Relaxed structures: Pmc21 InGaN2(100) [wurtzite (11-20)] on Fm-3m CsF(110)

3 cells of InGaN2(100) on 4 of CsF(110), with [010] along [001]; the film is strained by +2.9% and +1.8% in the plane and −1.4% along its normal. The learned potential PET-MAD placed the film on the substrate, for up to three pairs of terminations. DFT then relaxed up to 6 Å on each side of the interface, with the rest of the substrate held and the rest of the film rigid, and the same atoms of each slab alone.

The interface (36 Cs, 36 F, 42 Ga, 42 In and 84 N atoms), relaxed in r2SCAN+rVV10:
240
Lattice="0 5.9507 0 -16.831 0 0 0 0 53.76" pbc="T T F"
Cs -12.625 0.001 6.591
Cs -8.417 0.001 6.591
Cs -4.209 0.001 6.591
Cs -0.002 0.001 6.591
F -16.819 2.971 6.791
F -12.611 2.971 6.791
F -8.403 2.971 6.791
F -4.196 2.971 6.791
F -14.734 0.006 8.557
F -10.526 0.006 8.557
F -6.319 0.006 8.557
F -2.111 0.006 8.557
Cs -14.715 2.983 8.708
Cs -10.507 2.983 8.708
Cs -6.299 2.983 8.708
Cs -2.091 2.983 8.708
Cs -12.636 0 10.8
Cs -8.428 0 10.8
Cs -4.221 0 10.8
Cs -0.013 0 10.8
F -16.828 2.975 10.857
F -12.62 2.975 10.857
F -8.413 2.975 10.857
F -4.205 2.975 10.857
F -14.727 0 12.935
F -10.519 0 12.935
F -6.312 0 12.935
F -2.104 0 12.935
Cs -14.727 2.975 12.935
Cs -10.519 2.975 12.935
Cs -6.312 2.975 12.935
Cs -2.104 2.975 12.935
Cs -12.623 0 15.039
Cs -8.415 0 15.039
Cs -4.208 0 15.039
Cs 0 0 15.039
F -12.623 2.975 15.039
F -8.415 2.975 15.039
F -4.208 2.975 15.039
F 0 2.975 15.039
F -14.727 0 17.143
F -10.519 0 17.143
F -6.312 0 17.143
F -2.104 0 17.143
Cs -14.727 2.975 17.143
Cs -10.519 2.975 17.143
Cs -6.312 2.975 17.143
Cs -2.104 2.975 17.143
Cs -8.45 0.088 19.22
Cs -0.034 5.849 19.221
Cs -12.588 0.131 19.264
F -0.028 2.863 19.312
F -8.445 3.073 19.311
Cs -4.172 5.808 19.265
F -4.075 2.827 19.379
F -12.492 3.112 19.378
F -14.812 0.042 21.204
F -6.395 5.884 21.203
Cs -6.269 2.832 21.271
Cs -14.683 3.096 21.276
F -10.437 0.466 21.374
F -2.023 5.463 21.374
Cs -2.033 2.497 21.552
Cs -10.447 3.431 21.554
Cs -12.737 0.691 23.253
Cs -4.322 5.228 23.253
Cs -8.323 0.487 23.516
Cs -16.744 5.436 23.52
F -4.174 2.038 23.581
F -12.585 3.881 23.582
F -15.374 1.83 23.739
F -6.96 4.087 23.738
In -4.611 2.041 25.729
In -13.026 3.875 25.729
N -6.689 1.791 25.791
N -1.031 1.81 25.755
In -15.77 2.133 25.825
In -7.356 3.784 25.824
N -15.104 4.126 25.791
N -9.448 4.104 25.755
N -12.28 1.908 25.888
N -3.865 4.007 25.888
In -10.252 2.207 26.043
In -1.836 3.708 26.043
N -3.67 0.83 27.293
N -14.886 0.858 27.337
Ga -1.684 0.897 27.347
Ga -10.099 5.017 27.347
N -12.085 5.085 27.294
N -6.47 5.058 27.336
N -9.265 0.839 27.357
Ga -12.905 0.922 27.398
Ga -7.265 0.904 27.379
Ga -15.68 5.012 27.379
Ga -4.49 4.993 27.398
N -0.849 5.076 27.356
In -15.709 1.947 29.026
N -6.69 1.859 29.049
In -4.478 1.932 28.999
N -1.094 1.86 29.031
In -12.894 3.983 28.999
In -7.293 3.969 29.026
N -15.105 4.056 29.049
N -9.509 4.054 29.032
N -12.305 1.869 29.065
In -10.103 1.942 29.068
N -3.889 4.046 29.065
In -1.687 3.973 29.068
N -14.887 0.822 30.674
N -9.277 0.822 30.674
N -3.666 0.822 30.674
Ga -12.906 0.929 30.674
Ga -7.295 0.929 30.674
Ga -1.685 0.929 30.674
Ga -15.71 4.987 30.674
Ga -10.1 4.987 30.674
Ga -4.489 4.987 30.674
N -12.082 5.093 30.674
N -6.472 5.093 30.674
N -0.862 5.093 30.674
In -15.716 1.933 32.321
N -12.315 1.878 32.321
In -10.106 1.933 32.321
N -6.705 1.878 32.321
In -4.496 1.933 32.321
N -1.094 1.878 32.321
N -15.121 4.038 32.32
In -12.912 3.982 32.32
N -9.511 4.038 32.32
In -7.302 3.982 32.32
N -3.901 4.038 32.32
In -1.692 3.982 32.32
N -14.887 0.822 33.968
N -9.277 0.822 33.968
N -3.666 0.822 33.968
Ga -12.906 0.929 33.968
Ga -7.295 0.929 33.968
Ga -1.685 0.929 33.968
Ga -15.71 4.987 33.967
Ga -10.1 4.987 33.967
Ga -4.489 4.987 33.967
N -12.082 5.093 33.968
N -6.472 5.093 33.968
N -0.862 5.093 33.968
In -15.716 1.933 35.615
N -12.315 1.878 35.615
In -10.106 1.933 35.615
N -6.705 1.878 35.615
In -4.496 1.933 35.615
N -1.094 1.878 35.615
N -15.121 4.038 35.614
In -12.912 3.982 35.614
N -9.511 4.038 35.614
In -7.302 3.982 35.614
N -3.901 4.038 35.614
In -1.692 3.982 35.614
N -14.887 0.822 37.261
N -9.277 0.822 37.261
N -3.666 0.822 37.261
Ga -12.906 0.929 37.261
Ga -7.295 0.929 37.261
Ga -1.685 0.929 37.261
Ga -15.71 4.987 37.261
Ga -10.1 4.987 37.261
Ga -4.489 4.987 37.261
N -12.082 5.093 37.262
N -6.472 5.093 37.262
N -0.862 5.093 37.262
In -15.716 1.933 38.909
N -12.315 1.878 38.909
In -10.106 1.933 38.909
N -6.705 1.878 38.909
In -4.496 1.933 38.909
N -1.094 1.878 38.909
N -15.121 4.038 38.908
In -12.912 3.982 38.908
N -9.511 4.038 38.908
In -7.302 3.982 38.908
N -3.901 4.038 38.908
In -1.692 3.982 38.908
N -14.887 0.822 40.555
N -9.277 0.822 40.555
N -3.666 0.822 40.555
Ga -12.906 0.929 40.555
Ga -7.295 0.929 40.555
Ga -1.685 0.929 40.555
Ga -15.71 4.987 40.555
Ga -10.1 4.987 40.555
Ga -4.489 4.987 40.555
N -12.082 5.093 40.555
N -6.472 5.093 40.555
N -0.862 5.093 40.555
In -15.716 1.933 42.203
N -12.315 1.878 42.203
In -10.106 1.933 42.203
N -6.705 1.878 42.203
In -4.496 1.933 42.203
N -1.094 1.878 42.203
N -15.121 4.038 42.202
In -12.912 3.982 42.202
N -9.511 4.038 42.202
In -7.302 3.982 42.202
N -3.901 4.038 42.202
In -1.692 3.982 42.202
Ga -12.914 0.916 43.81
Ga -7.303 0.916 43.81
Ga -1.693 0.916 43.81
Ga -15.72 5 43.809
Ga -10.11 5 43.809
Ga -4.5 5 43.809
N -14.898 0.838 43.861
N -9.288 0.838 43.861
N -3.678 0.838 43.861
N -12.094 5.076 43.861
N -6.484 5.076 43.861
N -0.874 5.076 43.861
N -12.286 1.875 45.466
N -6.676 1.875 45.466
N -1.065 1.875 45.466
N -15.093 4.04 45.465
N -9.482 4.04 45.465
N -3.872 4.04 45.465
In -15.692 1.972 45.573
In -10.082 1.972 45.573
In -4.471 1.972 45.573
In -12.889 3.941 45.572
In -7.278 3.941 45.572
In -1.668 3.941 45.572
Ga -12.992 0.695 46.829
Ga -7.382 0.695 46.829
Ga -1.772 0.695 46.829
Ga -15.799 5.219 46.83
Ga -10.188 5.219 46.83
Ga -4.578 5.219 46.83
N -14.808 0.806 47.132
N -9.198 0.806 47.132
N -3.587 0.806 47.132
N -12.005 5.106 47.131
N -6.394 5.106 47.131
N -0.784 5.106 47.131

The strained slab of Pmc21 InGaN2(100) [wurtzite (11-20)] alone (42 Ga, 42 In and 84 N atoms), relaxed in r2SCAN+rVV10:
168
Lattice="0 5.9507 0 -16.831 0 0 0 0 34.56" pbc="T T F"
N -12.27 1.894 6.624
N -6.66 1.895 6.624
N -1.05 1.894 6.624
N -15.076 4.017 6.625
N -9.465 4.017 6.625
N -3.855 4.017 6.625
In -15.821 2.068 6.704
In -10.21 2.068 6.704
In -4.6 2.069 6.705
In -13.016 3.843 6.705
In -7.405 3.843 6.705
In -1.795 3.842 6.705
N -14.872 0.81 8.158
N -9.262 0.81 8.158
N -3.651 0.81 8.158
Ga -12.89 0.933 8.177
Ga -7.28 0.933 8.177
Ga -1.67 0.933 8.177
Ga -15.696 4.979 8.178
Ga -10.085 4.979 8.177
Ga -4.475 4.979 8.177
N -12.067 5.102 8.158
N -6.457 5.102 8.158
N -0.846 5.102 8.158
In -15.705 1.933 9.849
In -10.095 1.933 9.85
In -4.484 1.933 9.85
In -12.9 3.98 9.85
In -7.29 3.98 9.85
In -1.679 3.98 9.85
N -12.305 1.87 9.864
N -6.695 1.87 9.864
N -1.084 1.87 9.864
N -15.11 4.043 9.865
N -9.5 4.043 9.865
N -3.889 4.043 9.865
N -14.883 0.821 11.49
N -9.273 0.821 11.49
N -3.662 0.821 11.49
Ga -12.902 0.929 11.49
Ga -7.291 0.929 11.49
Ga -1.681 0.929 11.49
Ga -15.706 4.986 11.489
Ga -10.096 4.986 11.489
Ga -4.485 4.986 11.489
N -12.078 5.093 11.49
N -6.468 5.093 11.49
N -0.857 5.093 11.49
In -15.712 1.932 13.137
N -12.311 1.877 13.137
In -10.102 1.932 13.137
N -6.701 1.877 13.137
In -4.492 1.932 13.137
N -1.09 1.877 13.137
N -15.117 4.038 13.136
In -12.908 3.982 13.136
N -9.507 4.038 13.136
In -7.298 3.982 13.136
N -3.897 4.038 13.136
In -1.688 3.982 13.136
N -14.883 0.821 14.784
N -9.273 0.821 14.784
N -3.662 0.821 14.784
Ga -12.902 0.929 14.784
Ga -7.291 0.929 14.784
Ga -1.681 0.929 14.784
Ga -15.706 4.986 14.783
Ga -10.096 4.986 14.783
Ga -4.485 4.986 14.783
N -12.078 5.093 14.784
N -6.468 5.093 14.784
N -0.857 5.093 14.784
In -15.712 1.932 16.431
N -12.311 1.877 16.431
In -10.102 1.932 16.431
N -6.701 1.877 16.431
In -4.492 1.932 16.431
N -1.09 1.877 16.431
N -15.117 4.038 16.43
In -12.908 3.982 16.43
N -9.507 4.038 16.43
In -7.298 3.982 16.43
N -3.897 4.038 16.43
In -1.688 3.982 16.43
N -14.883 0.821 18.078
N -9.273 0.821 18.078
N -3.662 0.821 18.078
Ga -12.902 0.929 18.077
Ga -7.291 0.929 18.077
Ga -1.681 0.929 18.077
Ga -15.706 4.986 18.077
Ga -10.096 4.986 18.077
Ga -4.485 4.986 18.077
N -12.078 5.093 18.078
N -6.468 5.093 18.078
N -0.857 5.093 18.078
In -15.712 1.932 19.725
N -12.311 1.877 19.725
In -10.102 1.932 19.725
N -6.701 1.877 19.725
In -4.492 1.932 19.725
N -1.09 1.877 19.725
N -15.117 4.038 19.724
In -12.908 3.982 19.724
N -9.507 4.038 19.724
In -7.298 3.982 19.724
N -3.897 4.038 19.724
In -1.688 3.982 19.724
N -14.883 0.821 21.371
N -9.273 0.821 21.371
N -3.662 0.821 21.371
Ga -12.902 0.929 21.371
Ga -7.291 0.929 21.371
Ga -1.681 0.929 21.371
Ga -15.706 4.986 21.371
Ga -10.096 4.986 21.371
Ga -4.485 4.986 21.371
N -12.078 5.093 21.372
N -6.468 5.093 21.372
N -0.857 5.093 21.372
In -15.712 1.932 23.019
N -12.311 1.877 23.018
In -10.102 1.932 23.019
N -6.701 1.877 23.018
In -4.492 1.932 23.019
N -1.09 1.877 23.018
N -15.117 4.038 23.018
In -12.908 3.982 23.018
N -9.507 4.038 23.018
In -7.298 3.982 23.018
N -3.897 4.038 23.018
In -1.688 3.982 23.018
Ga -12.91 0.915 24.626
Ga -7.299 0.915 24.626
Ga -1.689 0.915 24.626
Ga -15.716 5 24.625
Ga -10.106 5 24.625
Ga -4.496 5 24.625
N -14.894 0.838 24.677
N -9.284 0.838 24.677
N -3.674 0.838 24.677
N -12.09 5.076 24.677
N -6.48 5.076 24.677
N -0.87 5.076 24.677
N -12.282 1.875 26.282
N -6.672 1.875 26.282
N -1.061 1.875 26.282
N -15.089 4.04 26.281
N -9.478 4.04 26.281
N -3.868 4.04 26.281
In -15.688 1.972 26.389
In -10.078 1.972 26.389
In -4.467 1.972 26.389
In -12.884 3.941 26.388
In -7.274 3.941 26.388
In -1.664 3.941 26.388
Ga -12.988 0.694 27.645
Ga -7.378 0.694 27.645
Ga -1.768 0.694 27.645
Ga -15.794 5.218 27.646
Ga -10.184 5.218 27.646
Ga -4.574 5.218 27.646
N -14.804 0.806 27.948
N -9.194 0.806 27.948
N -3.583 0.806 27.948
N -12.001 5.105 27.947
N -6.39 5.105 27.947
N -0.78 5.105 27.947

The interface (36 Cs, 36 F, 42 Ga, 42 In and 84 N atoms), relaxed in r2SCAN+rVV10:
240
Lattice="0 5.9507 0 -16.831 0 0 0 0 53.76" pbc="T T F"
Cs -12.625 0.001 6.743
Cs -8.417 0.001 6.743
Cs -4.209 0.001 6.743
Cs -0.002 0.001 6.743
F -16.819 2.971 6.942
F -12.611 2.971 6.942
F -8.403 2.971 6.942
F -4.196 2.971 6.942
F -14.734 0.006 8.709
F -10.526 0.006 8.709
F -6.319 0.006 8.709
F -2.111 0.006 8.709
Cs -14.715 2.983 8.86
Cs -10.507 2.983 8.86
Cs -6.299 2.983 8.86
Cs -2.091 2.983 8.86
Cs -12.636 0 10.951
Cs -8.428 0 10.951
Cs -4.221 0 10.951
Cs -0.013 0 10.951
F -16.828 2.975 11.009
F -12.62 2.975 11.009
F -8.413 2.975 11.009
F -4.205 2.975 11.009
F -14.727 0 13.087
F -10.519 0 13.087
F -6.312 0 13.087
F -2.104 0 13.087
Cs -14.727 2.975 13.087
Cs -10.519 2.975 13.087
Cs -6.312 2.975 13.087
Cs -2.104 2.975 13.087
Cs -12.623 0 15.191
Cs -8.415 0 15.191
Cs -4.208 0 15.191
Cs 0 0 15.191
F -12.623 2.975 15.191
F -8.415 2.975 15.191
F -4.208 2.975 15.191
F 0 2.975 15.191
F -14.727 0 17.295
F -10.519 0 17.295
F -6.312 0 17.295
F -2.104 0 17.295
Cs -14.727 2.975 17.295
Cs -10.519 2.975 17.295
Cs -6.312 2.975 17.295
Cs -2.104 2.975 17.295
Cs -16.781 5.925 19.328
Cs -8.472 0.055 19.403
Cs -4.262 0.065 19.358
Cs -12.602 5.865 19.377
F -8.471 3.028 19.528
F -4.234 3.036 19.518
F -12.645 2.877 19.578
F -16.764 2.952 19.558
F -2.076 0.1 21.178
F -6.443 0.199 21.379
F -14.624 5.661 21.377
F -10.592 5.907 21.52
Cs -10.56 2.965 21.625
Cs -2.071 3.079 21.591
Cs -6.339 3.223 21.587
Cs -14.774 2.694 21.727
Cs -4.068 0.566 23.281
Cs -0.026 5.58 23.264
Cs -8.483 0.311 23.648
Cs -12.774 5.678 23.63
F -0.155 2.248 23.854
F -6.179 1.851 24.097
F -11.11 1.776 24.237
F -2.455 4.766 24.304
N -13.73 2.54 25.541
N -5.321 4.28 25.542
N -2.579 2.404 25.6
N -10.976 4.319 25.632
N -8.213 2.61 25.669
Ga -0.709 2.607 25.722
Ga -11.837 2.619 25.803
Ga -6.305 2.677 25.807
Ga -3.435 4.081 25.811
N -16.524 4.219 25.759
Ga -14.734 4.025 26.085
Ga -9.193 4.101 26.098
In -14.63 1.388 27.191
In -3.399 1.367 27.227
N -16.817 1.501 27.246
In -6.139 5.377 27.177
In -9.002 1.422 27.273
N -11.206 1.536 27.319
N -5.619 1.53 27.277
N -2.808 5.225 27.314
N -13.98 5.282 27.336
N -8.379 5.314 27.343
In -11.797 5.406 27.274
In -0.631 5.375 27.254
Ga -0.6 2.449 28.918
N -13.814 2.539 28.892
Ga -6.197 2.459 28.936
N -2.582 2.523 28.916
N -8.188 2.558 28.939
N -16.609 4.24 28.936
N -10.986 4.249 28.928
N -5.395 4.253 28.913
Ga -11.826 2.465 28.951
Ga -14.643 4.325 28.994
Ga -8.999 4.337 28.995
Ga -3.405 4.314 28.952
In -14.622 1.449 30.575
In -9.011 1.449 30.575
In -3.401 1.449 30.575
N -11.221 1.504 30.575
N -5.61 1.504 30.575
N 0 1.504 30.575
N -14.025 5.295 30.576
In -11.816 5.35 30.576
N -8.414 5.295 30.576
In -6.205 5.35 30.576
N -2.804 5.295 30.576
In -0.595 5.35 30.576
Ga -11.809 2.453 32.222
Ga -6.199 2.453 32.222
Ga -0.589 2.453 32.222
N -13.792 2.559 32.223
N -8.181 2.559 32.223
N -2.571 2.559 32.223
N -16.597 4.238 32.222
N -10.986 4.238 32.222
N -5.376 4.238 32.222
Ga -14.615 4.346 32.222
Ga -9.005 4.346 32.222
Ga -3.394 4.346 32.222
In -14.622 1.449 33.869
In -9.011 1.449 33.869
In -3.401 1.449 33.869
N -11.221 1.504 33.869
N -5.61 1.504 33.869
N 0 1.504 33.869
N -14.025 5.295 33.87
In -11.816 5.35 33.87
N -8.414 5.295 33.87
In -6.205 5.35 33.87
N -2.804 5.295 33.87
In -0.595 5.35 33.87
Ga -11.809 2.453 35.516
Ga -6.199 2.453 35.516
Ga -0.589 2.453 35.516
N -13.792 2.559 35.517
N -8.181 2.559 35.517
N -2.571 2.559 35.517
N -16.597 4.238 35.516
N -10.986 4.238 35.516
N -5.376 4.238 35.516
Ga -14.615 4.346 35.516
Ga -9.005 4.346 35.516
Ga -3.394 4.346 35.516
In -14.622 1.449 37.163
In -9.011 1.449 37.163
In -3.401 1.449 37.163
N -11.221 1.504 37.163
N -5.61 1.504 37.163
N 0 1.504 37.163
N -14.025 5.295 37.163
In -11.816 5.35 37.164
N -8.414 5.295 37.163
In -6.205 5.35 37.164
N -2.804 5.295 37.163
In -0.595 5.35 37.164
Ga -11.809 2.453 38.81
Ga -6.199 2.453 38.81
Ga -0.589 2.453 38.81
N -13.792 2.559 38.81
N -8.181 2.559 38.81
N -2.571 2.559 38.81
N -16.597 4.238 38.81
N -10.986 4.238 38.81
N -5.376 4.238 38.81
Ga -14.615 4.346 38.81
Ga -9.005 4.346 38.81
Ga -3.394 4.346 38.81
In -14.622 1.449 40.457
In -9.011 1.449 40.457
In -3.401 1.449 40.457
N -11.221 1.504 40.457
N -5.61 1.504 40.457
N 0 1.504 40.457
N -14.025 5.295 40.457
In -11.816 5.35 40.458
N -8.414 5.295 40.457
In -6.205 5.35 40.458
N -2.804 5.295 40.457
In -0.595 5.35 40.458
Ga -11.809 2.453 42.104
Ga -6.199 2.453 42.104
Ga -0.589 2.453 42.104
N -13.792 2.559 42.104
N -8.181 2.559 42.104
N -2.571 2.559 42.104
N -16.597 4.238 42.104
N -10.986 4.238 42.104
N -5.376 4.238 42.104
Ga -14.615 4.346 42.104
Ga -9.005 4.346 42.104
Ga -3.394 4.346 42.104
In -14.618 1.446 43.734
In -9.008 1.446 43.734
In -3.397 1.446 43.734
N -16.829 1.508 43.738
N -11.218 1.508 43.738
N -5.608 1.508 43.738
N -14.023 5.287 43.739
In -11.812 5.35 43.738
N -8.412 5.287 43.739
In -6.202 5.35 43.738
N -2.802 5.287 43.739
In -0.591 5.35 43.738
Ga -11.801 2.449 45.421
Ga -6.191 2.449 45.421
Ga -0.581 2.449 45.421
N -13.785 2.563 45.434
N -8.174 2.563 45.434
N -2.564 2.563 45.434
N -16.589 4.231 45.436
N -10.979 4.231 45.436
N -5.369 4.231 45.436
Ga -14.606 4.345 45.424
Ga -8.996 4.345 45.424
Ga -3.385 4.345 45.424
In -14.734 1.291 46.869
In -9.123 1.291 46.869
In -3.513 1.291 46.869
In -11.928 5.5 46.876
In -6.317 5.5 46.876
In -0.707 5.5 46.876
N -16.784 1.491 46.977
N -11.174 1.491 46.977
N -5.564 1.491 46.977
N -13.978 5.3 46.981
N -8.368 5.3 46.981
N -2.758 5.3 46.981

The strained slab of Pmc21 InGaN2(100) [wurtzite (11-20)] alone (42 Ga, 42 In and 84 N atoms), relaxed in r2SCAN+rVV10:
168
Lattice="0 5.9507 0 -16.831 0 0 0 0 34.56" pbc="T T F"
N -13.736 2.573 6.616
N -8.126 2.573 6.616
N -2.515 2.573 6.616
N -16.541 4.227 6.616
N -10.931 4.227 6.616
N -5.32 4.227 6.616
Ga -11.922 2.69 6.92
Ga -6.311 2.69 6.92
Ga -0.701 2.69 6.92
Ga -14.727 4.11 6.92
Ga -9.116 4.11 6.92
Ga -3.506 4.11 6.92
In -14.615 1.41 8.174
In -9.004 1.41 8.174
In -3.394 1.409 8.174
In -11.809 5.391 8.174
In -6.199 5.391 8.174
In -0.589 5.391 8.174
N -16.811 1.506 8.283
N -11.201 1.506 8.283
N -5.59 1.506 8.283
N -14.006 5.294 8.283
N -8.396 5.294 8.283
N -2.785 5.294 8.283
N -13.813 2.545 9.886
Ga -11.829 2.468 9.933
N -8.203 2.545 9.886
Ga -6.219 2.468 9.933
N -2.592 2.545 9.886
Ga -0.609 2.468 9.933
N -16.618 4.255 9.886
Ga -14.634 4.332 9.933
N -11.007 4.255 9.886
Ga -9.024 4.332 9.933
N -5.397 4.255 9.887
Ga -3.413 4.332 9.933
In -14.632 1.449 11.542
In -9.022 1.449 11.542
In -3.411 1.449 11.542
N -11.231 1.505 11.542
N -5.621 1.505 11.542
N -0.01 1.505 11.542
N -14.035 5.295 11.543
N -8.425 5.295 11.543
N -2.814 5.295 11.543
In -11.826 5.35 11.543
In -6.215 5.35 11.543
In -0.605 5.35 11.543
Ga -11.82 2.453 13.189
Ga -6.209 2.453 13.189
Ga -0.599 2.453 13.189
N -13.802 2.56 13.189
N -8.192 2.56 13.189
N -2.581 2.56 13.189
N -16.607 4.239 13.189
N -10.996 4.239 13.189
N -5.386 4.239 13.189
Ga -14.625 4.346 13.189
Ga -9.015 4.346 13.189
Ga -3.405 4.346 13.189
In -14.632 1.449 14.836
In -9.022 1.449 14.836
In -3.411 1.449 14.836
N -11.231 1.505 14.836
N -5.621 1.505 14.836
N -0.01 1.505 14.836
N -14.035 5.295 14.836
N -8.425 5.295 14.836
N -2.814 5.295 14.836
In -11.826 5.35 14.837
In -6.215 5.35 14.837
In -0.605 5.35 14.837
Ga -11.82 2.453 16.483
Ga -6.209 2.453 16.483
Ga -0.599 2.453 16.483
N -13.802 2.56 16.483
N -8.192 2.56 16.483
N -2.581 2.56 16.483
N -16.607 4.239 16.483
N -10.996 4.239 16.483
N -5.386 4.239 16.483
Ga -14.625 4.346 16.483
Ga -9.015 4.346 16.483
Ga -3.405 4.346 16.483
In -14.632 1.449 18.13
In -9.022 1.449 18.13
In -3.411 1.449 18.13
N -11.231 1.505 18.13
N -5.621 1.505 18.13
N -0.01 1.505 18.13
N -14.035 5.295 18.13
N -8.425 5.295 18.13
N -2.814 5.295 18.13
In -11.826 5.35 18.131
In -6.215 5.35 18.131
In -0.605 5.35 18.131
Ga -11.82 2.453 19.777
Ga -6.209 2.453 19.777
Ga -0.599 2.453 19.777
N -13.802 2.56 19.777
N -8.192 2.56 19.777
N -2.581 2.56 19.777
N -16.607 4.239 19.777
N -10.996 4.239 19.777
N -5.386 4.239 19.777
Ga -14.625 4.346 19.777
Ga -9.015 4.346 19.777
Ga -3.405 4.346 19.777
In -14.632 1.449 21.424
In -9.022 1.449 21.424
In -3.411 1.449 21.424
N -11.231 1.505 21.424
N -5.621 1.505 21.424
N -0.01 1.505 21.424
N -14.035 5.295 21.424
N -8.425 5.295 21.424
N -2.814 5.295 21.424
In -11.826 5.35 21.424
In -6.215 5.35 21.424
In -0.605 5.35 21.424
Ga -11.82 2.453 23.071
Ga -6.209 2.453 23.071
Ga -0.599 2.453 23.071
N -13.802 2.56 23.071
N -8.192 2.56 23.071
N -2.581 2.56 23.071
N -16.607 4.239 23.071
N -10.996 4.239 23.071
N -5.386 4.239 23.071
Ga -14.625 4.346 23.071
Ga -9.015 4.346 23.071
Ga -3.405 4.346 23.071
In -14.628 1.446 24.701
In -9.018 1.446 24.701
In -3.407 1.446 24.701
N -11.229 1.509 24.705
N -5.618 1.509 24.705
N -0.008 1.509 24.705
N -14.033 5.288 24.706
N -8.423 5.288 24.706
N -2.812 5.288 24.706
In -11.822 5.35 24.704
In -6.212 5.35 24.704
In -0.602 5.35 24.704
Ga -11.812 2.45 26.388
Ga -6.201 2.45 26.388
Ga -0.591 2.45 26.388
N -13.795 2.563 26.4
N -8.185 2.563 26.4
N -2.574 2.563 26.4
N -16.599 4.231 26.402
N -10.989 4.231 26.402
N -5.379 4.231 26.402
Ga -14.617 4.346 26.391
Ga -9.006 4.346 26.391
Ga -3.396 4.346 26.391
In -14.744 1.291 27.836
In -9.134 1.291 27.836
In -3.523 1.291 27.836
In -11.938 5.5 27.843
In -6.328 5.5 27.843
In -0.718 5.5 27.843
N -16.794 1.492 27.944
N -11.184 1.492 27.944
N -5.574 1.492 27.944
N -13.989 5.3 27.948
N -8.378 5.3 27.948
N -2.768 5.3 27.948
